Relaxed structures from a DFT study of interstitial H in amorphous In-Ga oxide (In:Ga = 1:5)

They can include metastable forms and reference structures, such as a clean host or a free molecule. Learned potentials proposed many of the starting structures, and made any amorphous part.

A periodic cell (Ga60HIn12O108, charge -1), relaxed in HSE06:
181
Lattice="12.9709 0 0 0 12.9709 0 0 0 12.9709" pbc="T T T"
O 8.378 0.282 0.039
O 5.811 1.762 0.051
O 7.521 8.286 0.13
O 5.789 11.002 0.101
Ga 6.509 12.845 0.181
Ga 0.234 3.074 0.318
O 6.248 5.245 0.339
O 12.841 6.23 0.309
Ga 11.856 7.771 0.322
O 9.27 10.694 0.29
Ga 3.958 1.278 0.352
O 2.442 7.558 0.386
O 12.756 9.378 0.357
Ga 4.69 6.244 0.541
Ga 9.084 1.958 0.566
O 0.071 11.856 0.591
O 10.212 5.416 0.657
O 2.904 12.843 0.684
Ga 1.168 0.336 0.771
O 1.668 4.21 0.752
O 7.983 3.329 1.087
In 5.914 3.404 1.482
O 11.947 3.648 1.52
O 0.452 1.642 1.833
Ga 4.992 11.005 1.756
O 3.86 2.341 1.891
Ga 11.867 5.484 1.865
O 5.509 12.793 1.861
O 5.024 7.435 2.041
Ga 0.042 10.493 1.959
O 4.326 4.954 2.115
O 11.307 7.444 2.084
Ga 9.637 10.691 2.102
O 9.936 1.742 2.189
Ga 2.789 3.822 2.193
In 8.913 4.823 2.175
In 7.029 8.289 2.242
In 2.785 8.257 2.314
O 3.48 10.218 2.501
Ga 11.774 2.117 2.604
O 8.31 6.715 2.712
O 0.888 9.015 2.812
O 8.938 9.175 2.801
O 6.299 10.191 2.806
O 11.344 10.672 2.784
O 0.38 5.985 3.022
O 8.731 12.045 3.021
O 1.003 11.722 3.089
O 6.22 2.443 3.289
O 10.632 5.224 3.444
O 11.485 0.444 3.517
In 4.88 0.921 3.536
Ga 9.831 7.623 3.487
Ga 12.783 7.673 3.538
Ga 4.789 6.313 3.608
Ga 9.655 0.548 3.722
O 3.024 6.837 3.765
O 2.129 3.946 3.936
Ga 2.538 11.043 3.913
Ga 7.27 11.277 3.925
O 7.785 4.519 3.991
Ga 0.122 12.941 4.167
O 12.128 2.879 4.298
O 11.327 8.29 4.449
O 3.55 12.486 4.369
Ga 1.601 5.746 4.509
O 6.277 7.431 4.481
O 1.333 1.222 4.617
Ga 7.276 2.933 4.676
O 6.319 12.659 4.709
O 8.723 1.743 4.79
Ga 11.33 4.401 4.903
Ga 7.577 6.12 4.89
In 11.39 10.255 4.882
O 5.048 5.149 5.024
O 3.924 2.084 5.067
Ga 0.866 2.948 5.104
O 9.149 7.072 5.223
O 0.773 7.294 5.207
O 1.927 10.246 5.433
O 7.786 10.264 5.355
Ga 3.865 3.823 5.534
O 0.047 4.825 5.642
O 12.396 11.916 5.569
Ga 2.887 0.666 5.724
O 9.62 12.513 5.738
O 2.601 5.18 6.139
Ga 1.519 8.52 6.334
In 6.58 8.846 6.263
Ga 8.158 0.885 6.375
O 6.753 2.274 6.352
Ga 5.696 12.111 6.385
O 10.377 4.259 6.516
O 5.117 10.368 6.452
O 7.82 5.471 6.643
O 3.329 8.203 6.582
O 10.263 9.895 6.569
O 12.86 9.498 6.695
Ga 9.593 6.104 6.85
O 1.715 12.808 6.837
O 1.559 2.664 6.856
Ga 8.732 10.99 6.885
Ga 0.936 11.146 6.896
Ga 11.12 12.678 6.894
O 4.327 0.155 7.046
In 4.183 6.351 6.953
O 11.323 6.843 7.033
O 11.678 1.49 7.064
Ga 12.95 5.989 7.119
O 7.336 12.427 7.254
O 4.422 3.833 7.382
Ga 11.364 8.642 7.382
O 5.92 7.314 7.487
Ga 10.476 2.757 7.62
Ga 3.88 9.636 7.656
O 9.025 1.57 7.883
Ga 5.9 2.873 7.905
O 0.986 7.349 7.894
In 0.599 1.102 8.04
O 7.758 9.764 7.957
O 2.174 10.301 8.137
O 12.558 12.033 8.08
In 2.301 4.126 8.166
O 9.917 11.951 8.286
O 0.185 4.802 8.553
In 7.201 6.105 8.573
O 9.177 6.753 8.631
Ga 3.939 0.278 8.849
O 7.139 3.969 8.807
O 3.283 5.91 8.82
H 4.605 9.162 8.921
O 5.229 1.626 9.165
O 11.166 8.87 9.203
O 2.304 0.921 9.332
Ga 8.912 0.285 9.374
O 10.328 3.183 9.436
Ga 1.961 7.014 9.432
In 11.526 10.956 9.468
Ga 7.704 10.108 9.717
O 3.935 11.631 9.743
O 12.886 1.852 9.849
Ga 8.496 3.246 9.844
Ga 2.356 10.47 10.036
Ga 10.134 7.532 10.109
O 2.274 3.636 10.182
O 7.78 1.622 10.319
Ga 12.652 5.118 10.307
O 2.455 8.516 10.321
O 8.322 11.718 10.415
O 0.594 10.844 10.539
O 10.972 5.872 10.629
O 6.659 6.529 10.584
O 8.602 8.741 10.65
O 6.135 9.752 10.643
O 10.311 0.483 10.653
Ga 1.676 1.919 10.744
Ga 11.306 2.106 10.766
Ga 5.974 1.713 10.906
O 1.086 6.185 10.885
O 5.577 3.651 11.048
O 8.529 4.478 11.233
Ga 3.742 3.881 11.282
Ga 4.966 11.137 11.311
O 11.017 11.054 11.442
O 5.709 12.886 11.418
Ga 6.488 8.141 11.536
O 12.288 3.835 11.622
Ga 6.798 4.978 11.589
O 3.389 2.119 11.801
O 3.312 10.338 11.822
Ga 9.49 12.118 11.868
Ga 10.345 4.608 12.011
Ga 3.264 8.52 11.966
O 10.547 8.054 12.065
Ga 12.71 10.769 12.129
O 0.746 1.55 12.313
O 10.219 2.652 12.255
O 3.483 5.383 12.3
O 4.872 7.745 12.32
Ga 9.072 9.03 12.464
Ga 1.629 5.915 12.712

A periodic cell (Ga60HIn12O108, charge +1), relaxed in r2SCAN:
181
Lattice="12.9709 0 0 0 12.9709 0 0 0 12.9709" pbc="T T T"
O 8.428 0.264 0.05
O 5.846 1.753 0.078
O 7.531 8.246 0.142
O 5.87 10.963 0.115
O 9.209 10.671 0.179
Ga 6.565 12.838 0.206
Ga 0.247 3.05 0.348
O 12.842 6.217 0.326
Ga 11.862 7.765 0.318
O 12.788 9.358 0.307
Ga 3.986 1.249 0.364
O 6.262 5.277 0.385
O 2.434 7.545 0.39
O 0.089 11.845 0.52
Ga 9.07 1.966 0.554
Ga 4.683 6.245 0.567
O 10.23 5.454 0.671
Ga 1.195 0.305 0.815
O 1.673 4.196 0.796
O 2.944 12.815 0.766
O 7.979 3.364 1.026
In 5.918 3.419 1.488
O 11.956 3.668 1.546
Ga 5.012 10.996 1.741
O 0.428 1.611 1.867
O 3.869 2.33 1.906
Ga 11.891 5.51 1.897
Ga 0.01 10.488 1.897
O 5.554 12.776 1.875
Ga 9.561 10.72 1.961
O 5.003 7.441 2.072
O 11.314 7.499 2.109
O 9.875 1.835 2.224
Ga 2.79 3.806 2.23
In 8.922 4.83 2.163
O 4.309 4.958 2.152
In 2.758 8.24 2.335
In 7.019 8.294 2.25
O 3.481 10.216 2.443
Ga 11.74 2.135 2.603
O 11.275 10.753 2.621
O 8.312 6.734 2.768
O 0.887 9.079 2.833
O 8.949 9.239 2.846
O 6.276 10.179 2.849
O 0.997 11.769 2.989
O 8.7 12.055 2.977
O 0.376 6.053 3.054
O 6.242 2.45 3.295
O 11.429 0.447 3.484
In 4.878 0.939 3.524
O 10.632 5.296 3.477
Ga 9.855 7.645 3.512
Ga 4.768 6.307 3.628
Ga 12.752 7.773 3.587
Ga 9.598 0.582 3.677
O 3.016 6.865 3.848
Ga 2.539 11.125 3.761
Ga 7.268 11.275 3.93
O 2.127 3.933 3.985
O 7.836 4.517 3.999
Ga 0.073 12.933 4.083
O 12.097 2.872 4.305
O 3.567 12.494 4.375
Ga 1.567 5.753 4.541
O 6.258 7.443 4.507
O 11.297 8.47 4.485
O 1.284 1.173 4.656
Ga 7.272 2.956 4.688
In 10.789 10.476 4.672
O 6.354 12.69 4.721
O 8.708 1.716 4.84
Ga 7.593 6.143 4.845
Ga 11.309 4.403 4.905
O 5.042 5.136 5.044
O 3.923 2.058 5.104
Ga 0.831 2.918 5.126
O 0.721 7.301 5.21
O 9.117 7.157 5.271
O 2.132 10.332 5.42
O 7.863 10.266 5.353
O 12.355 11.774 5.411
Ga 3.826 3.816 5.522
O 9.708 12.346 5.594
Ga 2.846 0.662 5.738
O 0.039 4.768 5.687
O 2.585 5.199 6.182
In 6.697 8.776 6.267
Ga 8.051 0.936 6.398
O 6.7 2.295 6.357
O 5.202 10.342 6.354
Ga 5.711 12.135 6.371
O 10.368 4.257 6.535
O 7.757 5.501 6.623
Ga 1.354 8.159 6.631
O 10.309 9.93 6.619
Ga 0.676 11.122 6.617
Ga 3.486 9.965 6.669
O 3.173 8.184 6.832
O 1.697 12.682 6.846
O 1.6 2.583 6.857
Ga 9.545 6.089 6.855
Ga 8.726 10.984 6.947
Ga 11.073 12.676 6.862
O 11.682 1.471 7.025
In 4.226 6.307 6.985
O 11.313 6.785 6.976
O 0.053 9.41 6.988
O 4.272 0.028 7.086
Ga 12.779 5.723 7.28
Ga 11.352 8.597 7.284
O 7.339 12.425 7.256
O 4.416 3.833 7.385
Ga 10.479 2.737 7.623
O 5.869 7.388 7.576
O 9.029 1.541 7.852
Ga 5.904 2.911 7.937
H 2.379 11.568 7.932
O 7.748 9.74 7.961
O 12.501 11.997 7.983
In 0.587 1.051 8.054
O 0.888 7.051 8.063
O 2.374 10.587 8.102
In 2.324 4.069 8.188
O 9.877 11.966 8.259
O 0.105 4.527 8.631
In 7.174 6.109 8.601
O 9.175 6.698 8.638
O 7.169 3.971 8.81
Ga 4.021 0.282 8.921
O 3.345 5.841 8.872
O 11.147 8.797 9.136
O 5.272 1.63 9.179
O 2.329 0.856 9.323
Ga 8.89 0.29 9.38
O 10.343 3.147 9.441
In 11.524 10.867 9.392
Ga 2.055 6.942 9.521
Ga 7.687 10.077 9.73
O 4.011 11.62 9.806
O 12.902 1.738 9.896
Ga 8.517 3.26 9.874
Ga 10.156 7.481 10.093
Ga 2.471 10.478 10.119
O 2.276 3.595 10.215
O 2.619 8.524 10.239
O 7.795 1.629 10.335
Ga 12.689 5.059 10.368
O 8.307 11.697 10.397
O 0.663 10.787 10.46
O 10.309 0.464 10.64
O 11.007 5.828 10.633
O 6.63 6.503 10.605
O 8.58 8.686 10.626
O 6.087 9.697 10.599
Ga 1.709 1.858 10.76
Ga 11.317 2.079 10.78
O 1.115 6.158 10.925
Ga 5.991 1.719 10.957
O 5.606 3.65 11.074
O 8.554 4.506 11.247
Ga 3.762 3.855 11.3
O 11.051 11.01 11.379
Ga 5.033 11.119 11.36
O 5.761 12.874 11.443
Ga 6.487 8.115 11.541
Ga 6.82 4.976 11.639
O 12.32 3.783 11.668
O 3.474 2.047 11.762
Ga 9.518 12.096 11.822
O 3.34 10.331 11.886
Ga 10.361 4.604 12.04
O 10.566 8.025 12.035
Ga 3.28 8.507 11.989
Ga 12.755 10.75 12.057
O 10.227 2.647 12.26
O 3.495 5.359 12.32
O 0.836 1.54 12.363
O 4.883 7.745 12.36
Ga 9.07 8.97 12.424
Ga 1.64 5.884 12.76

A periodic cell (Ga60HIn12O108, charge +1), relaxed in HSE06:
181
Lattice="12.9709 0 0 0 12.9709 0 0 0 12.9709" pbc="T T T"
O 8.413 0.273 0.043
O 5.835 1.764 0.074
O 7.525 8.263 0.129
O 5.86 10.988 0.112
O 9.231 10.678 0.18
Ga 6.551 12.854 0.201
O 12.843 6.222 0.338
Ga 11.843 7.753 0.326
O 12.746 9.358 0.317
Ga 3.977 1.264 0.366
Ga 0.248 3.052 0.35
O 6.253 5.241 0.363
O 2.443 7.548 0.392
O 0.108 11.829 0.523
Ga 9.078 1.964 0.561
Ga 4.693 6.227 0.571
O 10.23 5.436 0.675
Ga 1.187 0.307 0.795
O 1.669 4.2 0.807
O 2.934 12.832 0.75
O 7.992 3.347 1.085
In 5.927 3.407 1.49
O 11.96 3.653 1.546
Ga 5.019 11.003 1.743
O 0.421 1.592 1.863
O 3.869 2.335 1.908
Ga 11.888 5.493 1.901
Ga 0.001 10.485 1.903
O 5.539 12.787 1.872
Ga 9.564 10.72 1.968
O 5.025 7.427 2.068
O 11.301 7.477 2.113
O 9.904 1.778 2.207
Ga 2.801 3.815 2.231
In 8.923 4.842 2.173
O 4.323 4.954 2.152
In 7.023 8.291 2.233
In 2.759 8.249 2.327
O 3.494 10.213 2.456
Ga 11.749 2.126 2.611
O 11.272 10.766 2.636
O 8.305 6.735 2.766
O 0.886 9.066 2.81
O 8.941 9.226 2.809
O 6.288 10.175 2.828
O 0.991 11.75 3.008
O 8.698 12.042 2.985
O 0.361 6.045 3.064
O 6.216 2.46 3.307
O 11.439 0.459 3.532
In 4.872 0.941 3.527
O 10.634 5.249 3.462
Ga 9.853 7.664 3.498
Ga 4.771 6.312 3.629
Ga 12.753 7.768 3.578
Ga 9.607 0.56 3.677
O 3.015 6.864 3.815
Ga 2.543 11.126 3.763
Ga 7.266 11.261 3.931
O 2.133 3.939 3.985
O 7.833 4.516 4.007
Ga 0.088 12.935 4.091
O 12.121 2.876 4.305
O 3.556 12.506 4.366
Ga 1.57 5.758 4.536
O 6.268 7.44 4.524
O 11.304 8.489 4.455
O 1.289 1.173 4.676
Ga 7.277 2.95 4.678
In 10.847 10.486 4.694
O 6.326 12.663 4.705
O 8.687 1.681 4.83
Ga 7.61 6.149 4.843
Ga 11.322 4.398 4.903
O 3.918 2.06 5.115
Ga 0.846 2.924 5.128
O 5.021 5.152 5.051
O 9.161 7.121 5.24
O 0.733 7.31 5.196
O 2.14 10.347 5.427
O 7.84 10.25 5.356
O 12.383 11.781 5.427
Ga 3.825 3.822 5.526
O 9.737 12.308 5.591
Ga 2.851 0.655 5.742
O 0.04 4.781 5.688
O 2.583 5.202 6.179
In 6.668 8.782 6.277
Ga 8.04 0.955 6.41
O 6.71 2.316 6.361
O 5.192 10.339 6.367
Ga 5.713 12.126 6.366
O 10.383 4.256 6.535
O 7.78 5.53 6.627
Ga 1.352 8.157 6.625
O 10.309 9.909 6.614
Ga 0.689 11.129 6.636
Ga 3.48 9.961 6.674
Ga 9.564 6.098 6.85
O 3.17 8.182 6.816
O 1.581 2.601 6.871
Ga 8.734 10.974 6.928
O 1.706 12.689 6.866
Ga 11.075 12.673 6.872
O 11.682 1.462 7.043
In 4.215 6.309 6.989
O 11.322 6.798 6.99
O 0.061 9.414 6.983
O 4.278 0.015 7.088
O 7.347 12.425 7.226
Ga 12.781 5.728 7.279
Ga 11.364 8.605 7.308
O 4.41 3.843 7.385
Ga 10.486 2.738 7.622
O 5.867 7.37 7.568
O 9.042 1.535 7.846
Ga 5.896 2.925 7.938
H 2.39 11.559 7.946
O 7.738 9.754 7.956
O 12.501 11.994 7.993
In 0.59 1.057 8.058
O 0.886 7.061 8.058
O 2.379 10.584 8.108
In 2.319 4.076 8.186
O 9.881 11.96 8.257
O 0.109 4.553 8.642
In 7.192 6.121 8.59
O 9.184 6.712 8.636
O 7.167 3.985 8.804
Ga 4.011 0.282 8.918
O 3.322 5.848 8.858
O 5.264 1.631 9.166
O 11.157 8.811 9.152
O 2.325 0.864 9.328
Ga 8.901 0.289 9.377
O 10.333 3.144 9.435
In 11.529 10.874 9.399
Ga 2.038 6.941 9.523
Ga 7.689 10.083 9.725
O 3.994 11.627 9.816
O 12.897 1.739 9.894
Ga 8.51 3.26 9.867
Ga 10.155 7.49 10.099
Ga 2.468 10.469 10.133
O 2.285 3.593 10.201
O 2.615 8.514 10.245
O 7.784 1.63 10.305
Ga 12.677 5.065 10.377
O 8.311 11.702 10.39
O 0.665 10.771 10.478
O 10.296 0.477 10.646
O 10.996 5.83 10.643
O 6.648 6.508 10.593
O 8.587 8.703 10.622
O 6.095 9.703 10.604
Ga 1.702 1.869 10.757
Ga 11.312 2.086 10.777
Ga 5.988 1.719 10.938
O 1.111 6.154 10.932
O 5.592 3.646 11.052
Ga 3.753 3.857 11.301
O 8.538 4.487 11.251
O 11.057 11.041 11.372
Ga 5.031 11.125 11.357
O 5.748 12.887 11.44
Ga 6.485 8.114 11.535
Ga 6.804 4.971 11.613
O 12.313 3.782 11.665
O 3.452 2.065 11.776
Ga 9.508 12.105 11.82
O 3.355 10.311 11.881
Ga 10.347 4.6 12.04
O 10.549 8.022 12.043
Ga 3.292 8.491 11.984
Ga 12.745 10.741 12.065
O 10.217 2.651 12.255
O 3.488 5.352 12.332
O 4.887 7.717 12.348
O 0.824 1.549 12.357
Ga 9.065 8.985 12.419
Ga 1.637 5.888 12.769

A periodic cell (Ga60HIn12O108, charge +1), relaxed in r2SCAN:
181
Lattice="12.9709 0 0 0 12.9709 0 0 0 12.9709" pbc="T T T"
O 8.394 0.252 0.04
O 5.824 1.738 0.041
O 7.522 8.214 0.128
O 5.829 10.943 0.071
O 9.197 10.654 0.249
Ga 6.524 12.812 0.166
Ga 3.965 1.252 0.333
Ga 0.215 3.086 0.339
O 12.846 6.238 0.299
Ga 11.879 7.793 0.307
O 6.255 5.268 0.361
O 2.424 7.567 0.368
O 12.804 9.382 0.368
Ga 9.07 1.944 0.524
Ga 4.677 6.251 0.527
O 0.07 11.871 0.605
O 10.225 5.457 0.653
O 2.904 12.835 0.737
Ga 1.168 0.354 0.783
O 1.66 4.217 0.761
O 7.98 3.334 1.012
In 5.912 3.406 1.454
O 11.928 3.693 1.564
Ga 4.997 10.968 1.714
O 0.439 1.677 1.83
O 5.53 12.753 1.839
O 3.858 2.335 1.874
Ga 11.899 5.536 1.873
O 4.987 7.442 2.025
Ga 0.024 10.503 1.97
Ga 9.568 10.667 2.038
In 8.96 4.772 2.147
O 4.306 4.953 2.115
O 11.318 7.496 2.08
O 9.923 1.778 2.166
Ga 2.774 3.813 2.197
In 7.008 8.242 2.243
In 2.753 8.249 2.316
O 3.461 10.226 2.454
Ga 11.77 2.13 2.615
O 11.28 10.694 2.72
O 8.316 6.657 2.783
O 8.916 9.16 2.829
O 6.275 10.159 2.813
O 0.884 9.065 2.883
O 0.385 6.045 3.04
O 8.709 12.024 3.012
O 0.965 11.726 3.131
O 6.24 2.411 3.247
O 11.464 0.446 3.529
In 4.832 0.936 3.462
O 10.619 5.382 3.524
Ga 9.845 7.591 3.46
Ga 9.627 0.563 3.626
Ga 4.771 6.29 3.575
Ga 12.76 7.732 3.597
O 3.034 6.867 3.819
Ga 2.548 11.097 3.837
O 2.122 3.96 3.945
Ga 7.23 11.265 3.914
O 7.91 4.404 3.984
Ga 0.081 12.929 4.227
O 12.092 2.904 4.303
O 6.289 7.371 4.407
O 3.557 12.513 4.369
Ga 1.605 5.765 4.525
O 11.257 8.325 4.491
O 1.304 1.244 4.563
Ga 7.271 2.856 4.656
O 6.306 12.674 4.681
O 8.753 1.703 4.781
Ga 7.549 5.996 4.798
In 11.034 10.358 4.786
Ga 11.327 4.436 4.912
O 3.941 2.089 5.048
O 5.119 5.122 4.986
Ga 0.849 2.962 5.096
O 0.754 7.299 5.223
O 8.924 7.27 5.365
O 7.78 10.306 5.375
Ga 3.897 3.832 5.517
O 2.229 10.335 5.512
O 12.343 11.815 5.567
Ga 2.829 0.722 5.698
O 0.064 4.803 5.671
O 9.638 12.431 5.754
O 2.661 5.221 6.137
In 7.226 8.475 6.145
O 6.755 2.205 6.343
Ga 8.238 0.906 6.389
Ga 5.737 12.347 6.387
O 10.387 4.27 6.544
O 7.775 5.409 6.599
Ga 1.401 8.31 6.558
O 10.178 9.836 6.59
O 1.629 2.635 6.824
O 3.244 8.228 6.769
O 12.908 9.455 6.764
O 5.251 10.494 6.773
O 1.621 12.802 6.751
Ga 9.535 6.057 6.885
In 4.263 6.398 6.929
Ga 3.466 10.044 6.911
Ga 8.702 11.037 6.939
Ga 0.797 11.159 6.899
Ga 11.108 12.683 6.931
O 4.233 0.133 7.042
O 11.704 1.491 7.035
O 11.28 6.799 6.974
Ga 12.833 5.834 7.222
Ga 11.339 8.609 7.325
O 7.347 12.494 7.293
O 4.47 3.828 7.364
O 5.991 7.403 7.471
H 5.854 10.208 7.505
Ga 10.528 2.765 7.652
O 9.083 1.562 7.899
Ga 5.923 2.843 7.901
In 0.617 1.111 8.048
O 0.901 7.188 8.005
O 7.633 9.815 7.952
In 2.362 4.118 8.142
O 2.13 10.396 8.125
O 12.517 12.04 8.109
O 9.887 11.923 8.31
O 0.142 4.631 8.584
In 7.144 6.044 8.588
O 9.124 6.74 8.619
O 7.171 3.923 8.797
O 3.362 5.898 8.806
Ga 3.955 0.246 8.884
O 5.248 1.589 9.156
O 11.142 8.826 9.159
Ga 8.905 0.275 9.405
O 2.301 0.837 9.361
O 10.358 3.178 9.464
Ga 2.048 6.977 9.468
In 11.522 10.899 9.491
Ga 7.701 10.081 9.746
O 4.017 11.537 9.667
O 12.9 1.842 9.86
Ga 8.524 3.233 9.866
Ga 2.396 10.469 10.011
Ga 10.139 7.497 10.096
O 2.297 3.618 10.16
O 2.616 8.522 10.231
O 7.793 1.607 10.34
Ga 12.68 5.091 10.328
O 8.308 11.691 10.436
O 0.612 10.784 10.519
O 10.989 5.855 10.602
O 6.618 6.49 10.584
O 8.586 8.692 10.635
O 6.082 9.684 10.57
O 10.326 0.452 10.661
Ga 1.691 1.902 10.751
Ga 11.325 2.078 10.785
Ga 5.976 1.7 10.918
O 1.117 6.178 10.882
O 5.601 3.637 11.05
O 8.553 4.495 11.229
Ga 3.761 3.869 11.271
Ga 4.985 11.101 11.297
O 5.696 12.859 11.408
Ga 6.475 8.107 11.524
O 11.037 11.016 11.475
Ga 6.819 4.961 11.619
O 12.302 3.84 11.66
O 3.416 2.089 11.772
O 3.296 10.368 11.825
Ga 9.507 12.086 11.873
Ga 10.367 4.612 12.015
O 10.57 8.047 12.038
Ga 3.264 8.543 11.967
Ga 12.758 10.776 12.133
O 0.756 1.558 12.322
O 10.235 2.648 12.252
O 3.49 5.374 12.286
O 4.865 7.76 12.329
Ga 9.065 8.97 12.452
Ga 1.639 5.906 12.718

A periodic cell (Ga60HIn12O108, charge +1), relaxed in HSE06:
181
Lattice="12.9709 0 0 0 12.9709 0 0 0 12.9709" pbc="T T T"
O 8.382 0.258 0.037
O 5.812 1.746 0.043
O 7.518 8.228 0.123
O 5.817 10.967 0.075
Ga 6.511 12.827 0.168
Ga 3.955 1.27 0.332
Ga 0.215 3.09 0.342
O 6.247 5.234 0.34
O 12.848 6.246 0.305
Ga 11.867 7.789 0.308
O 9.224 10.656 0.255
O 2.434 7.571 0.369
O 12.768 9.387 0.373
Ga 9.078 1.943 0.527
Ga 4.687 6.235 0.526
O 0.088 11.86 0.608
O 10.225 5.439 0.658
O 2.897 12.853 0.722
Ga 1.163 0.359 0.765
O 1.656 4.222 0.769
O 7.994 3.317 1.067
In 5.92 3.395 1.457
O 11.932 3.687 1.569
Ga 5.009 10.974 1.725
O 0.431 1.666 1.82
O 5.527 12.759 1.848
O 3.856 2.34 1.877
Ga 11.898 5.529 1.871
O 5.009 7.428 2.016
Ga 0.017 10.501 1.973
Ga 9.574 10.662 2.049
O 9.954 1.73 2.145
O 4.32 4.947 2.112
O 11.313 7.483 2.078
Ga 2.782 3.821 2.197
In 8.963 4.782 2.157
In 7.014 8.236 2.239
In 2.757 8.257 2.308
O 3.477 10.221 2.471
Ga 11.781 2.126 2.623
O 11.28 10.694 2.742
O 8.319 6.656 2.781
O 8.918 9.146 2.807
O 6.291 10.153 2.803
O 0.884 9.052 2.855
O 0.372 6.034 3.046
O 8.714 12.009 3.026
O 0.955 11.705 3.156
O 6.216 2.424 3.26
Ga 9.847 7.591 3.449
In 4.827 0.942 3.466
O 10.616 5.37 3.524
O 11.468 0.461 3.567
Ga 9.634 0.552 3.616
Ga 4.775 6.288 3.567
Ga 12.765 7.723 3.581
O 3.036 6.863 3.784
Ga 2.552 11.1 3.84
O 2.12 3.967 3.939
Ga 7.229 11.257 3.92
O 7.911 4.403 3.991
Ga 0.085 12.926 4.24
O 12.11 2.918 4.302
O 6.3 7.361 4.405
O 3.543 12.53 4.354
Ga 1.61 5.77 4.519
O 11.263 8.317 4.473
O 1.298 1.242 4.58
Ga 7.277 2.849 4.651
O 6.283 12.652 4.677
O 8.736 1.678 4.763
Ga 7.553 5.99 4.807
In 11.092 10.335 4.803
Ga 11.341 4.443 4.911
O 5.112 5.133 4.986
O 3.928 2.095 5.054
Ga 0.862 2.97 5.092
O 0.775 7.316 5.198
O 8.921 7.27 5.369
O 7.764 10.295 5.382
Ga 3.907 3.836 5.524
O 2.239 10.351 5.519
O 12.346 11.816 5.582
Ga 2.828 0.716 5.697
O 0.067 4.824 5.673
O 9.633 12.435 5.779
O 2.67 5.223 6.129
In 7.232 8.464 6.137
O 6.769 2.211 6.343
Ga 8.246 0.9 6.387
Ga 5.738 12.342 6.39
O 10.404 4.274 6.546
O 7.795 5.411 6.604
Ga 1.397 8.309 6.55
O 10.188 9.837 6.581
O 1.605 2.656 6.833
O 3.239 8.23 6.755
O 12.911 9.459 6.758
O 5.243 10.5 6.793
O 1.618 12.812 6.763
Ga 9.544 6.064 6.887
In 4.251 6.407 6.93
Ga 3.465 10.039 6.914
Ga 8.706 11.034 6.932
Ga 0.806 11.165 6.916
Ga 11.107 12.677 6.944
O 4.231 0.123 7.04
O 11.283 6.811 6.981
O 11.699 1.482 7.055
Ga 12.827 5.834 7.229
Ga 11.344 8.617 7.337
O 7.348 12.492 7.282
O 4.469 3.828 7.365
O 5.998 7.379 7.447
H 5.865 10.199 7.496
Ga 10.525 2.763 7.649
O 9.086 1.557 7.894
Ga 5.924 2.845 7.897
O 7.634 9.816 7.95
In 0.614 1.122 8.047
O 0.896 7.194 7.996
In 2.364 4.123 8.137
O 2.136 10.393 8.13
O 12.517 12.032 8.117
O 9.893 11.916 8.319
O 0.147 4.655 8.598
In 7.156 6.047 8.578
O 9.127 6.743 8.621
O 7.167 3.931 8.795
O 3.341 5.907 8.787
Ga 3.942 0.249 8.877
O 5.244 1.586 9.143
O 11.142 8.836 9.164
Ga 8.91 0.274 9.402
O 2.295 0.856 9.354
O 10.347 3.176 9.457
Ga 2.031 6.975 9.465
In 11.528 10.901 9.497
Ga 7.701 10.085 9.743
O 3.998 11.553 9.684
O 12.892 1.84 9.86
Ga 8.517 3.231 9.863
Ga 2.394 10.461 10.02
O 2.307 3.617 10.145
Ga 10.136 7.504 10.101
O 2.609 8.512 10.232
O 7.783 1.607 10.319
Ga 12.671 5.098 10.339
O 8.31 11.693 10.432
O 0.613 10.771 10.532
O 10.98 5.858 10.611
O 6.633 6.492 10.573
O 8.589 8.704 10.635
O 6.089 9.691 10.579
O 10.31 0.467 10.668
Ga 1.684 1.913 10.744
Ga 11.317 2.084 10.78
Ga 5.972 1.697 10.899
O 1.115 6.176 10.887
O 5.589 3.63 11.034
O 8.539 4.477 11.235
Ga 3.754 3.87 11.27
Ga 4.981 11.109 11.3
O 5.688 12.871 11.413
Ga 6.477 8.106 11.52
O 11.043 11.047 11.467
Ga 6.805 4.955 11.595
O 12.294 3.842 11.661
O 3.399 2.103 11.778
O 3.308 10.347 11.818
Ga 9.497 12.093 11.871
Ga 10.357 4.608 12.016
O 10.558 8.048 12.043
Ga 3.275 8.527 11.958
Ga 12.75 10.774 12.138
O 10.228 2.652 12.248
O 0.752 1.57 12.317
O 3.484 5.366 12.295
O 4.869 7.733 12.313
Ga 9.06 8.98 12.451
Ga 1.638 5.91 12.724
